Relaxed point defects in MgHgSi2As4 (I-4)

Each is one defect in a periodic cell, named by the atoms that it adds and removes. Nearby atoms may have rearranged, and its site needn't be the most stable one. Unless it was free, the lattice is the bulk crystal's, which may come from another functional.

One As vacancy (As23Hg6Mg6Si12, charge +3), relaxed in r2SCAN:
47
Lattice="-8.8508 2.9503 -5.4391 -2.9503 8.8508 5.4391 2.9503 8.8508 -5.4391" pbc="T T T"
Hg -5.992 8.747 -8.2
As -4.299 10.416 -6.829
As -7.366 12.989 -6.828
As -7.428 7.169 -6.711
Si -6.131 11.302 -5.826
Si -5.954 5.886 -5.405
Mg -2.944 8.723 -5.4
Mg -8.878 8.874 -5.36
Si 0.006 11.78 -5.441
Mg -8.8 14.696 -5.446
As -1.213 10.205 -4.178
As -7.099 16.191 -4.164
As -7.204 4.372 -4.115
As -4.669 7.341 -4.083
As 1.264 7.363 -4.14
As -7.151 10.374 -4.008
Si -5.915 2.961 -2.769
Hg -8.857 5.917 -2.767
Si -5.89 8.808 -2.741
Si -0.004 8.775 -2.745
Hg -9.008 11.958 -2.716
Hg -2.999 5.885 -2.61
Hg -2.599 11.582 -2.468
Si -6.103 15.15 -2.389
As -10.318 10.113 -1.362
As -4.459 10.111 -1.359
As -4.272 16.055 -1.419
As -1.403 1.731 -1.293
As -4.508 4.14 -1.272
As -7.367 7.577 -1.336
As -1.455 7.584 -1.308
As -7.368 13.535 -1.323
As -1.405 13.525 -1.298
Mg -5.679 6.078 -0.13
Si -8.812 8.897 -0.033
Si -2.95 8.868 -0.013
Mg -5.862 11.844 -0.047
Si -2.973 14.697 0.049
Mg -0.004 17.66 -0.033
As -1.745 4.435 1.347
As -7.596 10.426 1.263
As -1.749 10.444 1.277
As -4.181 7.429 1.397
As -4.267 13.274 1.38
Hg -5.838 9.096 2.625
Si -2.942 5.919 2.711
Si -2.97 11.853 2.731

One As vacancy (As23Hg6Mg6Si12, charge -3), loosely relaxed in r2SCAN:
47
Lattice="-8.8508 2.9503 -5.4391 -2.9503 8.8508 5.4391 2.9503 8.8508 -5.4391" pbc="T T T"
Hg -5.9 8.858 -8.22
Hg -5.985 14.724 -8.047
As -7.361 7.133 -6.779
As -4.372 10.498 -6.841
As -7.375 12.917 -6.709
Si -5.789 5.867 -5.52
Mg -8.822 2.988 -5.423
Mg -8.734 8.907 -5.403
Si -0.018 11.803 -5.395
Si -5.517 12.017 -5.376
Mg -2.918 8.999 -5.308
Mg -3.678 14.229 -4.915
As -6.94 10.361 -4.152
As -7.165 16.233 -4.153
As -7.069 4.42 -4.114
As -4.624 7.388 -4.103
As 1.244 7.412 -4.122
As -1.228 10.411 -3.948
Hg -3.494 12.076 -3.201
Si -5.607 14.877 -2.926
Hg -8.702 11.826 -2.78
Si -5.849 2.91 -2.733
Si -5.899 8.794 -2.664
Si -0.004 8.852 -2.733
Si -0.03 14.743 -2.704
Hg -2.911 17.629 -2.719
Hg -3.054 5.832 -2.605
As -7.153 13.572 -1.486
As -4.37 10.065 -1.397
As -10.322 10.172 -1.392
As -1.545 13.465 -1.398
As -1.463 1.719 -1.337
As -1.438 7.546 -1.325
As -4.605 4.229 -1.155
As -7.33 7.497 -1.214
As -4.48 16.129 -1.2
Mg -5.835 11.792 -0.105
Mg -0.008 11.781 -0.101
Si -3.006 8.758 0.004
Si -8.874 8.869 -0.044
Si -2.94 14.781 -0.024
As -1.662 4.488 1.331
As -4.312 7.179 1.259
As -7.533 10.35 1.275
As -1.721 10.303 1.314
As -4.21 13.268 1.345
Si -2.944 11.793 2.699

One As vacancy (As23Hg6Mg6Si12, charge +1), loosely relaxed in r2SCAN:
47
Lattice="-8.8508 2.9503 -5.4391 -2.9503 8.8508 5.4391 2.9503 8.8508 -5.4391" pbc="T T T"
Hg -5.941 8.872 -8.186
As -7.383 7.161 -6.784
As -4.398 10.583 -6.821
As -7.368 13.086 -6.765
Si -5.86 5.906 -5.497
Mg -2.988 8.887 -5.483
Mg -8.824 8.881 -5.43
Si -5.796 11.899 -5.394
Mg -3.162 14.625 -5.251
As -7.109 4.41 -4.154
As -1.206 10.248 -4.162
As -4.619 7.383 -4.133
As 1.242 7.421 -4.148
As -7.07 10.321 -4.128
As -7.118 16.191 -4.13
Hg -8.832 5.906 -2.765
Hg -8.843 11.762 -2.767
Si -5.868 14.754 -2.778
Si -5.883 2.966 -2.74
Hg -2.993 5.885 -2.68
Si -5.888 8.809 -2.734
Si 0.023 8.832 -2.677
Hg -2.947 17.714 -2.683
Hg -2.711 11.604 -2.514
As -7.317 13.47 -1.422
As -4.47 15.996 -1.352
As -1.461 1.727 -1.333
As -4.527 4.24 -1.253
As -7.352 7.565 -1.299
As -1.461 7.584 -1.321
As -10.364 10.124 -1.344
As -4.487 10.103 -1.328
As -1.451 13.532 -1.336
Mg 0.005 0.037 -0.017
Si -2.954 2.983 -0.009
Si -2.987 8.823 -0.012
Si -8.855 8.877 -0.029
Mg -5.92 11.822 -0.002
Mg -0.015 11.784 0.007
Si -2.987 14.754 0.012
As -1.696 4.465 1.323
As -4.265 7.315 1.324
As -7.588 10.35 1.332
As -1.736 10.322 1.327
As -4.222 13.255 1.349
Si -2.95 5.916 2.691
Si -2.954 11.804 2.708

One As vacancy (As23Hg6Mg6Si12, charge -1), loosely relaxed in r2SCAN:
47
Lattice="-8.8508 2.9503 -5.4391 -2.9503 8.8508 5.4391 2.9503 8.8508 -5.4391" pbc="T T T"
Hg -5.898 8.761 -8.297
As -4.44 10.494 -6.927
As -7.386 7.159 -6.78
As -7.392 13.048 -6.746
Si -5.819 5.889 -5.535
Si -5.622 11.97 -5.497
Mg -8.787 8.908 -5.413
Mg -3.049 8.947 -5.428
Mg -8.847 14.737 -5.405
Mg -3.772 14.19 -4.996
As -7.083 4.408 -4.163
As -6.988 10.361 -4.186
As -7.06 16.165 -4.155
As -4.629 7.373 -4.113
As 1.259 7.432 -4.096
As -1.228 10.282 -4.137
Si -5.554 14.8 -2.856
Si -5.877 2.91 -2.758
Hg -8.703 11.816 -2.781
Hg -8.836 5.902 -2.713
Si -5.906 8.804 -2.736
Si 0.006 8.856 -2.688
Hg -3.069 5.846 -2.594
Hg -2.688 11.675 -2.47
As -7.189 13.579 -1.485
As -1.488 1.737 -1.353
As -10.334 10.17 -1.4
As -1.472 7.587 -1.317
As -4.477 10.1 -1.339
As -1.443 13.602 -1.275
As -4.647 4.242 -1.169
As -7.314 7.531 -1.246
As -4.474 16.157 -1.229
Si -8.868 8.867 -0.066
Mg 0.004 0.049 -0.019
Si -2.983 3.001 -0.011
Si -3.018 8.802 0.012
Mg -5.913 11.858 -0.042
Si -3.016 14.848 0.034
As -4.349 7.202 1.21
As -1.693 4.474 1.325
As -7.56 10.346 1.28
As -1.746 10.314 1.345
As -4.235 13.288 1.367
Si -2.963 5.952 2.667
Hg -5.851 8.802 2.682
Si -2.961 11.815 2.713

One As vacancy (As23Hg6Mg6Si12, charge +2, atomic moments summing to 0.4 μB), relaxed in r2SCAN:
47
Lattice="-8.8508 2.9503 -5.4391 -2.9503 8.8508 5.4391 2.9503 8.8508 -5.4391" pbc="T T T"
Hg -5.967 8.791 -8.232
As -4.309 10.467 -6.836
As -7.372 13.021 -6.829
As -7.407 7.176 -6.747
Si -6.138 11.337 -5.805
Si -5.896 5.903 -5.472
Mg -2.973 8.791 -5.383
Mg -8.867 8.872 -5.401
Mg -8.793 14.721 -5.412
As -7.159 4.388 -4.17
As -1.24 10.266 -4.16
As -4.66 7.355 -4.095
As 1.251 7.407 -4.133
As -7.1 16.203 -4.117
As -7.171 10.348 -4.011
Si -5.895 2.978 -2.785
Hg -8.823 5.915 -2.802
Hg -2.976 5.886 -2.661
Si -5.896 8.793 -2.73
Si -0.023 8.816 -2.739
Si -5.844 14.849 -2.683
Hg -8.959 11.968 -2.637
Hg -2.66 11.624 -2.448
As -10.332 10.118 -1.351
As -7.295 13.534 -1.356
As -1.439 1.74 -1.325
As -4.515 4.196 -1.278
As -7.37 7.565 -1.31
As -1.462 7.593 -1.318
As -4.479 10.104 -1.34
As -1.398 13.54 -1.293
As -4.394 16.061 -1.303
Si -2.956 2.959 -0.014
Mg -5.826 5.987 0.028
Si -8.841 8.883 -0.017
Si -2.963 8.856 -0.007
Mg -5.894 11.83 -0.013
Si -2.964 14.748 0.022
As -1.724 4.446 1.334
As -7.581 10.376 1.308
As -1.742 10.406 1.297
As -4.232 13.275 1.348
As -4.199 7.408 1.395
Si -2.933 5.922 2.702
Si -2.966 11.847 2.716
Hg -5.908 8.942 2.759
Mg -2.968 8.846 5.395

One As vacancy (As23Hg6Mg6Si12, charge -2, atomic moments summing to 0.5 μB), loosely relaxed in r2SCAN:
47
Lattice="-8.8508 2.9503 -5.4391 -2.9503 8.8508 5.4391 2.9503 8.8508 -5.4391" pbc="T T T"
Hg -5.912 8.821 -8.252
Hg -5.96 14.731 -8.095
As -4.353 10.444 -6.865
As -7.363 7.133 -6.776
As -7.331 12.966 -6.676
Si -5.798 5.867 -5.511
Mg -8.822 2.995 -5.446
Mg -8.763 8.887 -5.42
Si -0.023 11.813 -5.402
Si -5.531 11.878 -5.367
Mg -2.914 8.975 -5.293
Mg -3.635 14.263 -4.93
As -7.139 16.193 -4.166
As -7.08 4.41 -4.121
As -4.621 7.377 -4.101
As 1.257 7.434 -4.122
As -6.983 10.308 -4.134
As -1.225 10.412 -3.944
Hg -3.454 12.089 -3.122
Si -5.598 14.86 -2.873
Hg -8.705 11.826 -2.771
Si -5.854 2.906 -2.736
Si -5.903 8.764 -2.666
Si 0.029 8.866 -2.691
Hg -3.043 5.836 -2.612
As -7.165 13.571 -1.472
As -4.417 10.098 -1.406
As -10.331 10.159 -1.397
As -1.564 13.491 -1.423
As -1.474 1.726 -1.342
As -1.436 7.568 -1.327
As -4.604 4.23 -1.166
As -7.336 7.488 -1.207
As -4.465 16.152 -1.205
Mg -5.863 11.808 -0.068
Mg -0.03 11.791 -0.091
Si -2.987 8.808 -0.022
Si -8.877 8.864 -0.045
Si -2.955 14.804 -0.011
As -4.305 7.222 1.221
As -1.67 4.485 1.326
As -7.545 10.339 1.281
As -1.717 10.316 1.324
As -4.207 13.276 1.351
Si -2.984 5.916 2.697
Hg -5.849 8.79 2.702
Si -2.947 11.802 2.707

One Mg vacancy (As24Hg6Mg5Si12, charge -2), loosely relaxed in r2SCAN:
47
Lattice="-8.8508 2.9503 -5.4391 -2.9503 8.8508 5.4391 2.9503 8.8508 -5.4391" pbc="T T T"
Hg -6.015 8.973 -8.283
As -7.375 7.176 -6.812
As -4.412 10.545 -6.798
As -7.4 13.062 -6.8
Si -5.932 5.872 -5.451
Mg -2.953 8.843 -5.477
Si -5.926 11.788 -5.467
Mg -8.844 8.824 -5.427
Mg -8.84 14.744 -5.429
As -7.237 4.22 -4.346
As 1.32 7.568 -4.327
As -4.665 7.393 -4.13
As -7.175 10.316 -4.075
As -1.269 10.301 -4.117
As -4.668 13.297 -4.131
As -7.153 16.211 -4.09
Hg -8.753 5.788 -2.883
Si -5.93 2.97 -2.787
Si 0.019 8.824 -2.778
Hg -2.952 5.904 -2.72
Si -5.908 8.839 -2.732
Hg -2.952 11.815 -2.721
Si -5.903 14.747 -2.728
Hg -8.979 11.719 -2.59
As -7.369 7.568 -1.375
As -4.468 4.204 -1.348
As -1.428 7.59 -1.336
As -4.45 10.091 -1.325
As -7.356 13.489 -1.345
As -1.452 13.491 -1.322
As -4.425 15.992 -1.344
As -1.281 1.626 -1.113
As -10.503 10.179 -1.109
Si -2.942 2.933 -0.039
Mg -5.892 5.918 0.005
Si -8.867 8.848 -0.029
Si -2.941 8.836 0.005
Mg -5.921 11.792 0.011
Si -2.933 14.764 0.027
As -1.715 4.441 1.345
As -1.703 10.349 1.344
As -4.199 13.232 1.34
As -4.192 7.35 1.361
As -7.586 10.307 1.365
Si -2.914 5.918 2.767
Si -2.981 11.773 2.763
Hg -5.783 8.961 2.853

One Mg vacancy (As24Hg6Mg5Si12, charge -1, atomic moments summing to 0.5 μB), relaxed in r2SCAN:
47
Lattice="-8.8508 2.9503 -5.4391 -2.9503 8.8508 5.4391 2.9503 8.8508 -5.4391" pbc="T T T"
Hg -5.985 8.959 -8.265
As -7.367 7.17 -6.792
As -4.415 10.555 -6.796
As -7.401 13.058 -6.798
Mg -2.952 8.844 -5.475
Si -5.928 11.794 -5.455
Si -5.913 5.868 -5.43
Mg -8.844 8.825 -5.421
Si -0.001 11.798 -5.436
Mg -8.838 14.75 -5.436
As -7.257 4.234 -4.363
As 1.344 7.578 -4.309
As -4.65 7.398 -4.122
As -7.176 10.314 -4.075
As -1.267 10.296 -4.109
As -4.658 13.298 -4.13
As -7.155 16.213 -4.095
Si -5.948 2.985 -2.772
Hg -8.749 5.783 -2.849
Si 0.021 8.816 -2.768
Hg -2.941 5.919 -2.716
Si -5.908 8.839 -2.734
Hg -2.965 11.818 -2.704
Si -5.909 14.738 -2.733
Hg -8.979 11.712 -2.595
As -4.452 4.198 -1.355
As -7.356 7.568 -1.363
As -1.426 7.596 -1.324
As -4.452 10.085 -1.321
As -7.363 13.489 -1.35
As -1.448 13.504 -1.319
As -4.44 15.979 -1.339
As -1.39 1.628 -1.227
As -10.498 10.183 -1.11
Mg -5.886 5.908 0.003
Si -8.87 8.838 -0.033
Si -2.938 8.844 0.009
Mg -5.906 11.807 -0.002
Si -2.917 14.778 0.039
As -7.61 10.348 1.339
As -1.691 10.35 1.347
As -4.203 13.245 1.342
As -1.696 4.434 1.362
As -4.17 7.332 1.357
Si -2.893 5.911 2.777
Hg -5.854 8.868 2.751
Si -2.955 11.784 2.757

One Hg vacancy (As24Hg5Mg6Si12, charge -2), relaxed in r2SCAN:
47
Lattice="-8.8508 2.9503 -5.4391 -2.9503 8.8508 5.4391 2.9503 8.8508 -5.4391" pbc="T T T"
Mg -5.845 11.913 -10.717
Hg -5.899 8.852 -8.157
As -7.208 13.12 -6.999
As -4.367 10.545 -6.777
As -7.385 7.148 -6.728
Mg -8.747 14.682 -5.59
Si -5.943 11.809 -5.515
Si -5.906 5.841 -5.387
Mg -2.927 8.843 -5.449
Mg -8.91 8.741 -5.28
As -4.643 13.296 -4.167
As -7.151 16.201 -4.156
As -4.644 7.419 -4.118
As 1.231 7.406 -4.107
As -7.132 10.29 -4.128
As -1.226 10.266 -4.105
As -7.21 4.584 -3.878
Si -5.915 2.977 -2.776
Hg -2.931 11.82 -2.76
Si -5.897 14.742 -2.771
Hg -2.989 5.922 -2.659
Si -5.933 8.826 -2.695
Si 0.034 8.855 -2.657
Hg -8.864 11.766 -2.72
As -7.554 7.533 -1.588
As -4.438 15.993 -1.357
As -1.435 1.711 -1.294
As -4.468 4.176 -1.299
As -1.418 7.564 -1.27
As -10.417 10.147 -1.285
As -4.43 10.101 -1.347
As -7.342 13.502 -1.349
As -1.439 13.507 -1.33
Mg -6.017 5.976 -0.173
Si -8.821 8.839 -0.09
Si -2.951 8.845 -0.002
Mg -5.886 11.801 -0.012
Si -2.956 14.736 -0.002
Si -2.921 3.009 0.07
As -4.248 7.332 1.277
As -7.608 10.349 1.297
As -1.672 10.373 1.293
As -4.208 13.254 1.361
As -1.633 4.289 1.591
Si -2.951 5.897 2.672
Hg -5.872 8.894 2.691
Si -2.926 11.8 2.728

One Hg vacancy (As24Hg5Mg6Si12, charge -1, atomic moments summing to 0.5 μB), relaxed in r2SCAN:
47
Lattice="-8.8508 2.9503 -5.4391 -2.9503 8.8508 5.4391 2.9503 8.8508 -5.4391" pbc="T T T"
Mg -5.838 11.909 -10.683
Hg -5.902 8.858 -8.164
As -7.245 13.135 -7.005
As -4.369 10.55 -6.789
As -7.372 7.136 -6.745
Mg -8.762 14.677 -5.555
Mg -2.936 8.847 -5.464
Si -5.923 11.833 -5.539
Si -5.899 5.841 -5.396
Si 0.033 11.811 -5.367
Mg -8.846 8.771 -5.337
As -4.645 13.3 -4.16
As -7.156 16.204 -4.151
As -4.641 7.418 -4.126
As 1.228 7.403 -4.108
As -7.129 10.32 -4.146
As -1.242 10.258 -4.096
As -7.189 4.601 -3.851
Si -5.899 2.967 -2.776
Hg -2.944 11.81 -2.761
Si -5.906 14.745 -2.769
Hg -2.996 5.916 -2.677
Si -5.928 8.837 -2.722
Si 0.024 8.839 -2.661
Hg -8.854 11.782 -2.731
Si -0.025 14.767 -2.692
As -7.556 7.547 -1.586
As -4.445 15.985 -1.351
As -1.41 1.688 -1.29
As -4.452 4.174 -1.297
As -1.43 7.553 -1.278
As -4.44 10.088 -1.342
As -10.401 10.172 -1.275
As -7.339 13.496 -1.347
As -1.457 13.484 -1.309
Mg -6.014 5.946 -0.169
Si -8.835 8.849 -0.073
Si -2.948 8.833 -0.001
Mg -5.883 11.801 -0.014
Si -2.963 14.733 0.008
As -4.239 7.305 1.273
As -7.592 10.343 1.299
As -1.682 10.359 1.299
As -4.214 13.248 1.364
As -1.651 4.384 1.526
Hg -5.883 8.872 2.72
Si -2.926 11.798 2.723

One Si vacancy (As24Hg6Mg6Si11, charge -4), relaxed in r2SCAN:
47
Lattice="-8.8508 2.9503 -5.4391 -2.9503 8.8508 5.4391 2.9503 8.8508 -5.4391" pbc="T T T"
Hg -5.772 8.638 -8.41
Si -2.96 11.763 -8.161
Hg -5.949 14.77 -8.005
As -7.403 7.14 -6.769
As -4.373 10.415 -6.84
As -7.384 12.985 -6.643
Mg -2.829 8.682 -5.587
Si -5.928 5.78 -5.446
Mg 2.925 8.851 -5.422
Si -5.732 11.733 -5.417
Si -0.013 11.8 -5.429
Si -6.013 17.744 -5.435
Mg -3.109 14.661 -5.27
Mg -8.707 14.863 -5.31
As -4.682 7.392 -4.164
As -1.248 10.246 -4.122
As -7.133 10.276 -4.12
As -7.234 4.399 -4.016
As 1.298 7.373 -4.023
As -4.899 13.323 -3.961
As -6.838 16.107 -4.048
Hg -2.971 11.942 -2.951
Hg -2.975 5.877 -2.805
Si -5.894 8.831 -2.727
Si 0.038 8.85 -2.687
Si -0.042 14.781 -2.715
Hg -8.67 11.93 -2.539
Hg -3.16 17.668 -2.488
As -4.517 15.717 -1.476
As -4.438 10.137 -1.368
As -10.35 10.191 -1.415
As -7.275 13.795 -1.441
As -1.466 1.717 -1.342
As -4.485 4.223 -1.295
As -7.352 7.647 -1.267
As -1.481 7.61 -1.334
As -1.42 13.481 -1.293
Mg -5.998 11.939 -0.171
Mg -0.003 5.9 -0.01
Si -2.997 8.872 0.01
Si -2.942 14.849 -0.031
As -7.572 10.403 1.275
As -1.682 10.362 1.316
As -4.182 13.245 1.267
As -1.711 4.462 1.358
As -4.267 7.38 1.36
Si -2.95 11.806 2.689

One Si vacancy (As24Hg6Mg6Si11, charge -3, atomic moments summing to 0.5 μB), relaxed in r2SCAN:
47
Lattice="-8.8508 2.9503 -5.4391 -2.9503 8.8508 5.4391 2.9503 8.8508 -5.4391" pbc="T T T"
Mg -5.909 11.798 -10.856
Hg -5.764 8.686 -8.254
Si -2.957 11.766 -8.164
Hg -5.943 14.775 -8.038
As -7.401 7.134 -6.755
As -4.348 10.447 -6.782
As -7.389 12.982 -6.704
Mg -2.816 8.678 -5.556
Si -5.915 5.78 -5.441
Si -5.781 11.763 -5.426
Si -0.006 11.793 -5.426
Mg -8.808 14.744 -5.394
Mg -3.047 14.678 -5.317
As -4.677 7.391 -4.163
As -6.988 16.097 -4.166
As -7.143 10.3 -4.109
As -1.272 10.272 -4.106
As -7.222 4.397 -4.02
As 1.308 7.366 -4.032
As -4.887 13.398 -4.035
Hg -3.014 11.953 -2.875
Hg -2.973 5.879 -2.802
Si -5.883 8.848 -2.747
Si 0.019 8.84 -2.711
Hg -8.681 11.917 -2.484
Hg -3.127 17.67 -2.459
As -7.273 13.801 -1.451
As -4.513 15.731 -1.48
As -10.343 10.145 -1.375
As -4.449 10.144 -1.357
As -1.448 1.715 -1.331
As -4.462 4.206 -1.309
As -7.319 7.627 -1.301
As -1.482 7.607 -1.341
As -1.436 13.502 -1.303
Mg -6.01 11.94 -0.165
Mg 0.005 5.917 -0.011
Si -8.88 8.872 -0.008
Si -2.993 8.863 0.007
Si -2.953 14.849 -0.021
As -1.698 4.462 1.342
As -7.556 10.384 1.3
As -4.187 13.243 1.263
As -4.258 7.385 1.368
As -1.696 10.323 1.355
Si -2.974 5.92 2.71
Si -2.951 11.81 2.69

One interstitial As atom (As25Hg6Mg6Si12, charge +1), relaxed in r2SCAN:
49
Lattice="-8.8508 2.9503 -5.4391 -2.9503 8.8508 5.4391 2.9503 8.8508 -5.4391" pbc="T T T"
Hg -5.941 14.767 -8.177
Hg -4.801 8.989 -7.83
As -7.441 13.135 -6.706
As -7.844 7.022 -6.636
As -4.021 10.904 -6.494
Si -5.984 5.908 -5.539
Si -0.041 11.77 -5.456
Mg -2.865 8.811 -5.396
Si -5.928 11.869 -5.436
Mg -8.885 20.516 -5.353
As -6.9 16.127 -4.267
As -7.19 4.403 -4.153
As -4.69 7.406 -4.25
As -7.152 10.297 -4.194
As -1.246 10.279 -4.059
As -4.598 13.244 -4.075
As 1.064 7.299 -4.003
As -9.911 16.906 -3.204
Si -5.783 3.065 -2.818
Hg -2.936 5.977 -2.818
Si -5.891 8.845 -2.833
Hg -8.95 11.721 -2.811
Si -5.851 14.704 -2.777
Hg -3.085 17.632 -2.783
Hg -2.932 11.745 -2.659
Si -0.068 14.725 -2.739
Si -0.05 8.89 -2.6
As -7.488 13.547 -1.514
As -4.351 4.278 -1.396
As -7.295 7.587 -1.45
As -4.532 10.108 -1.364
As -1.6 1.497 -1.27
As -1.566 7.651 -1.326
As -10.378 10.06 -1.346
As -1.471 13.49 -1.317
As -4.512 15.951 -1.343
Mg -6.022 11.872 -0.189
Mg -5.926 5.868 -0.052
Si -8.744 8.859 -0.135
Si -3.084 8.859 -0.004
Si -3.07 14.665 -0.032
Mg -0.174 6.024 0.071
Mg -0.089 11.891 0.155
As -7.565 10.383 1.24
As -1.766 4.43 1.329
As -4.275 7.32 1.323
As -1.819 10.327 1.326
As -4.346 13.172 1.287
Si -3.212 11.62 2.725

One interstitial As atom (As25Hg6Mg6Si12, charge +3), loosely relaxed in r2SCAN:
49
Lattice="-8.8508 2.9503 -5.4391 -2.9503 8.8508 5.4391 2.9503 8.8508 -5.4391" pbc="T T T"
Hg -5.807 8.902 -7.131
As -7.189 12.948 -6.867
As -7.564 7.071 -6.628
As -4.139 10.678 -6.542
Si -5.934 5.838 -5.399
Mg -8.903 8.923 -5.317
Si -5.799 11.865 -5.337
Mg -2.857 8.836 -5.185
As -7.217 16.002 -4.541
As 1.178 7.348 -4.342
As -7.183 4.37 -4.072
As -4.696 7.37 -4.09
As -7.087 10.334 -4.118
As -1.055 10.262 -3.998
As -4.631 13.429 -4.017
Si -5.842 2.962 -2.762
Hg -8.791 6.001 -2.756
Hg -2.963 11.722 -2.75
Hg -8.802 11.878 -2.822
Hg -2.994 5.887 -2.692
Si -5.902 8.855 -2.727
Si -6.052 14.828 -2.738
Si 0.13 8.721 -2.646
As -4.601 16.2 -1.476
As -1.411 1.721 -1.396
As -10.308 10.199 -1.448
As -4.438 4.178 -1.301
As -7.341 7.629 -1.322
As -1.443 7.552 -1.341
As -4.448 10.09 -1.332
As -7.399 13.524 -1.341
As -1.468 13.685 -1.292
Mg -0.208 11.457 -0.57
Si -3.257 14.829 -0.168
Si -8.894 8.914 -0.121
Mg -5.967 11.772 -0.076
Si -2.895 2.934 -0.026
Mg -5.897 5.913 -0.041
Si -2.945 8.831 -0.038
As -1.689 10.367 1.236
As -0.785 13.789 1.224
As -4.217 7.359 1.281
As -7.649 10.329 1.283
As -4.313 13.269 1.261
As -1.718 4.448 1.353
Hg -5.852 8.933 2.617
Si -2.966 11.84 2.58
Si -2.911 5.983 2.658
Mg -2.905 8.877 5.353

One interstitial As atom (As25Hg6Mg6Si12, charge -1), loosely relaxed in r2SCAN:
49
Lattice="-8.8508 2.9503 -5.4391 -2.9503 8.8508 5.4391 2.9503 8.8508 -5.4391" pbc="T T T"
Hg -6.031 8.99 -8.125
As -7.313 7.061 -6.829
As -4.402 10.581 -6.752
As -7.414 13.268 -6.582
Mg -8.664 8.956 -5.757
Si -5.898 11.857 -5.458
Si -5.905 5.803 -5.443
Mg -2.99 8.85 -5.443
Mg -8.84 14.966 -5.195
As -7.199 4.227 -4.203
As -7.139 10.325 -4.161
As -4.702 7.389 -4.128
As -1.277 10.333 -4.14
As -4.676 13.389 -4.122
As -7.032 16.311 -3.935
As 0.971 7.69 -3.736
Hg -3.177 11.712 -2.887
Si -5.884 2.899 -2.754
Hg -8.844 5.827 -2.836
Hg -8.848 11.888 -2.829
Si -5.949 8.838 -2.736
Si -5.848 14.773 -2.641
Hg -2.97 17.643 -2.599
Hg -3.138 6.015 -2.515
Si -0.162 9.168 -2.45
As -0.987 12.972 -1.982
As -10.149 10.034 -1.46
As -7.302 7.492 -1.362
As -4.478 4.12 -1.275
As -4.519 10.097 -1.302
As -7.313 13.458 -1.332
As -1.373 1.541 -1.243
As -1.534 7.715 -1.228
As -4.455 15.975 -1.179
As -1.038 14.494 -0.151
Si -2.877 2.89 -0.043
Mg -5.81 5.895 0.049
Si -8.74 8.79 -0.018
Mg -0.115 17.227 -0.035
Si -3.054 8.863 0.089
Mg -5.868 11.84 0.062
Si -3.171 14.902 0.478
As -1.415 4.438 0.975
As -7.516 10.308 1.349
As -1.774 10.428 1.298
As -4.15 7.296 1.435
As -4.364 13.26 1.623
Si -2.649 5.759 2.47
Si -2.992 11.75 2.798

One interstitial As atom (As25Hg6Mg6Si12, charge -3), loosely relaxed in r2SCAN:
49
Lattice="-8.8508 2.9503 -5.4391 -2.9503 8.8508 5.4391 2.9503 8.8508 -5.4391" pbc="T T T"
Hg -5.991 8.785 -8.105
Si -2.92 11.767 -8.123
As -7.248 13.052 -6.907
As -7.274 6.922 -6.753
As -4.341 10.454 -6.781
Si -5.565 5.612 -5.586
Mg -8.754 8.757 -5.568
Si -5.876 11.748 -5.505
Mg -8.727 14.654 -5.481
Mg -8.76 2.968 -5.373
Mg -2.923 8.707 -5.427
Si 0.063 11.685 -5.444
Si -5.952 17.684 -5.384
As -3.625 6.295 -4.585
As -5.453 8.205 -4.597
As 1.301 7.384 -4.158
As -7.173 10.305 -4.156
As -4.532 13.245 -4.244
As -7.008 4.405 -4.109
As -1.203 10.2 -4.102
As -7.135 16.14 -4.056
Hg -9.043 11.696 -2.955
Hg -8.643 6.062 -2.784
Si -5.799 14.631 -2.805
Si 0.064 8.787 -2.71
Hg -2.939 11.731 -2.743
Si 0.035 14.71 -2.707
Si -5.869 8.943 -2.48
Hg -4.11 6.829 -2.061
As -7.261 13.151 -1.677
As -4.262 4.066 -1.409
As -1.429 7.516 -1.436
As -4.327 15.954 -1.435
As -1.333 1.637 -1.334
As -10.36 10.08 -1.296
As -1.383 13.407 -1.334
As -7.311 7.641 -1.129
As -4.442 10.25 -1.133
Mg -5.725 5.822 -0.072
Si -2.934 8.75 -0.095
Si -2.906 14.669 -0.013
Mg -5.871 11.997 0.206
As -1.72 10.337 1.195
As -1.658 4.431 1.294
As -7.61 10.356 1.324
As -4.142 7.321 1.376
As -4.165 13.399 1.56
Si -2.876 11.752 2.631
Hg -5.845 8.875 2.701

One interstitial As atom (As25Hg6Mg6Si12, charge +2, atomic moments summing to 0.6 μB), loosely relaxed in r2SCAN:
49
Lattice="-8.8508 2.9503 -5.4391 -2.9503 8.8508 5.4391 2.9503 8.8508 -5.4391" pbc="T T T"
Mg -5.921 11.717 -10.824
Hg -4.764 8.994 -7.941
As -7.727 7.075 -6.705
As -7.411 13.107 -6.737
As -4.077 10.864 -6.493
Si -5.956 5.908 -5.509
Mg -2.976 14.724 -5.466
Si -0.028 11.783 -5.448
Si -5.952 11.86 -5.401
Mg -2.885 8.827 -5.304
As -6.955 16.027 -4.295
As -4.704 7.404 -4.185
As -7.17 10.288 -4.166
As -7.198 4.423 -4.137
As 1.089 7.324 -4.06
As -4.625 13.268 -4.062
As -1.207 10.281 -4.047
As -9.902 16.845 -3.41
Si -5.808 3.082 -2.78
Hg -2.941 5.957 -2.804
Si -5.924 8.845 -2.786
Hg -8.935 11.731 -2.8
Si -0.053 14.741 -2.761
Hg -3.046 17.655 -2.776
Hg -8.885 5.94 -2.741
Hg -2.939 11.735 -2.663
Si -5.878 14.68 -2.703
Si -0.035 8.865 -2.599
As -4.366 4.277 -1.365
As -7.328 7.583 -1.39
As -4.532 10.11 -1.355
As -7.475 13.505 -1.442
As -1.484 13.514 -1.356
As -1.572 1.551 -1.28
As -1.558 7.635 -1.33
As -10.393 10.078 -1.347
As -4.537 16.009 -1.335
Si -8.799 8.875 -0.114
Mg -6.02 11.825 -0.115
Si -3.085 14.696 -0.065
Mg -0.147 6.008 0.039
Si -3.072 8.856 -0.013
Mg -0.134 11.798 0.022
As -1.745 4.441 1.321
As -4.27 7.332 1.318
As -1.805 10.315 1.329
As -7.621 10.367 1.295
As -4.325 13.191 1.29
Si -3.17 11.652 2.711
